Relaxed structures: Hf4TaC5

One point defect at a time was put into Hf4TaC5: C vacancy (site 1 of 3); Ta-on-Hf antisite (site 1 of 2). The perfect cell has 30 atoms. Its lattice was held, and the atoms relaxed.

Hf4TaC5 (R-3m), relaxed in r2SCAN (VASP):
{"group": "R-3m", "cell": {"a": 3.249, "c": 39.856}, "sites": [["C", "3b", 0, 0, 0.5], ["C", "6c", 0, 0, 0.0991], ["C", "6c", 0, 0, 0.3018], ["Hf", "6c", 0, 0, 0.2002], ["Hf", "6c", 0, 0, 0.3994], ["Ta", "3a", 0, 0, 0]]}

A neutral C vacancy (site 1 of 3) in Hf4TaC5 (R-3m), 30-atom cell, relaxed in r2SCAN (VASP):
{"group": "C2/m", "cell": {"a": 5.627, "b": 9.747, "c": 13.417, "beta": 98.04}, "sites": [["C", "4h", 0, 0.1666, 0.5], ["C", "4i", 0.0986, 0, 0.2991], ["C", "4i", 0.1981, 0.5, 0.0945], ["C", "8j", 0.1003, 0.3327, 0.299], ["C", "8j", 0.1984, 0.1666, 0.0946], ["Hf", "4i", 0.1005, 0.5, 0.8014], ["Hf", "4i", 0.1872, 0, 0.6047], ["Hf", "8j", 0.1013, 0.1668, 0.8045], ["Hf", "8j", 0.2086, 0.3261, 0.6047], ["Ta", "2a", 0, 0, 0], ["Ta", "4g", 0, 0.3341, 0]]}

A neutral C vacancy (site 1 of 3) in Hf4TaC5 (R-3m), 30-atom cell, relaxed in PBEsol (VASP):
{"group": "C2/m", "cell": {"a": 5.594, "b": 9.689, "c": 13.334, "beta": 98.04}, "sites": [["C", "4h", 0, 0.1667, 0.5], ["C", "4i", 0.0982, 0, 0.299], ["C", "4i", 0.198, 0.5, 0.0945], ["C", "8j", 0.1004, 0.3326, 0.299], ["C", "8j", 0.1984, 0.1666, 0.0946], ["Hf", "4i", 0.1007, 0.5, 0.8019], ["Hf", "4i", 0.1883, 0, 0.6046], ["Hf", "8j", 0.1015, 0.1667, 0.8046], ["Hf", "8j", 0.2082, 0.3267, 0.6046], ["Ta", "2a", 0, 0, 0], ["Ta", "4g", 0, 0.3339, 0]]}

A neutral Ta-on-Hf antisite (site 1 of 2) in Hf4TaC5 (R-3m), 30-atom cell, relaxed in r2SCAN (VASP):
30
Lattice="-4.8733 -2.8136 0 0 5.6273 0 1.6244 -0.9379 -13.2854" pbc="T T T"
C -3.25 0 -12.028
C 0 0 -12.028
C -1.625 2.815 -12.028
Hf -3.249 -1.877 -10.655
Hf -1.626 0.939 -10.656
Hf 0.001 3.752 -10.655
C -1.625 -0.938 -9.321
C -3.249 1.876 -9.319
C 0 1.876 -9.321
Hf -3.249 -0.002 -7.976
Hf -0.002 0.001 -7.976
Hf -1.623 2.815 -7.976
C -3.249 -1.908 -6.612
C -1.652 0.954 -6.613
C 0.028 3.768 -6.612
Hf -1.624 -0.938 -5.3
Ta -3.248 1.875 -5.31
Hf 0 1.875 -5.3
C -3.248 0.028 -3.98
C 0.024 -0.014 -3.98
C -1.648 2.799 -3.98
Hf -3.249 -1.874 -2.634
Hf -1.622 0.937 -2.635
Hf -0.001 3.75 -2.634
C -1.624 -0.938 -1.268
C -3.248 1.875 -1.274
C 0 1.876 -1.268
Ta -3.249 0 -0.004
Ta 0 0 -0.004
Ta -1.625 2.813 -0.004

A neutral Ta-on-Hf antisite (site 1 of 2) in Hf4TaC5 (R-3m), 30-atom cell, relaxed in PBEsol (VASP):
30
Lattice="-4.8446 -2.797 0 0 5.5941 0 1.6149 -0.9323 -13.2032" pbc="T T T"
C -3.231 0 -11.955
C 0 0 -11.955
C -1.615 2.798 -11.955
Hf -3.23 -1.866 -10.591
Hf -1.617 0.933 -10.592
Hf 0.001 3.73 -10.591
C -1.615 -0.932 -9.264
C -3.23 1.865 -9.262
C 0 1.865 -9.264
Hf -3.23 -0.003 -7.926
Hf -0.003 0.001 -7.926
Hf -1.613 2.798 -7.926
C -3.23 -1.895 -6.572
C -1.641 0.947 -6.573
C 0.027 3.745 -6.572
Hf -1.615 -0.932 -5.268
Ta -3.229 1.864 -5.275
Hf 0 1.865 -5.268
C -3.229 0.027 -3.955
C 0.024 -0.014 -3.954
C -1.638 2.783 -3.955
Hf -3.23 -1.862 -2.617
Hf -1.612 0.931 -2.617
Hf -0.002 3.728 -2.617
C -1.615 -0.932 -1.259
C -3.229 1.864 -1.264
C 0 1.865 -1.259
Ta -3.23 0.001 -0.004
Ta 0.001 0 -0.004
Ta -1.616 2.797 -0.004
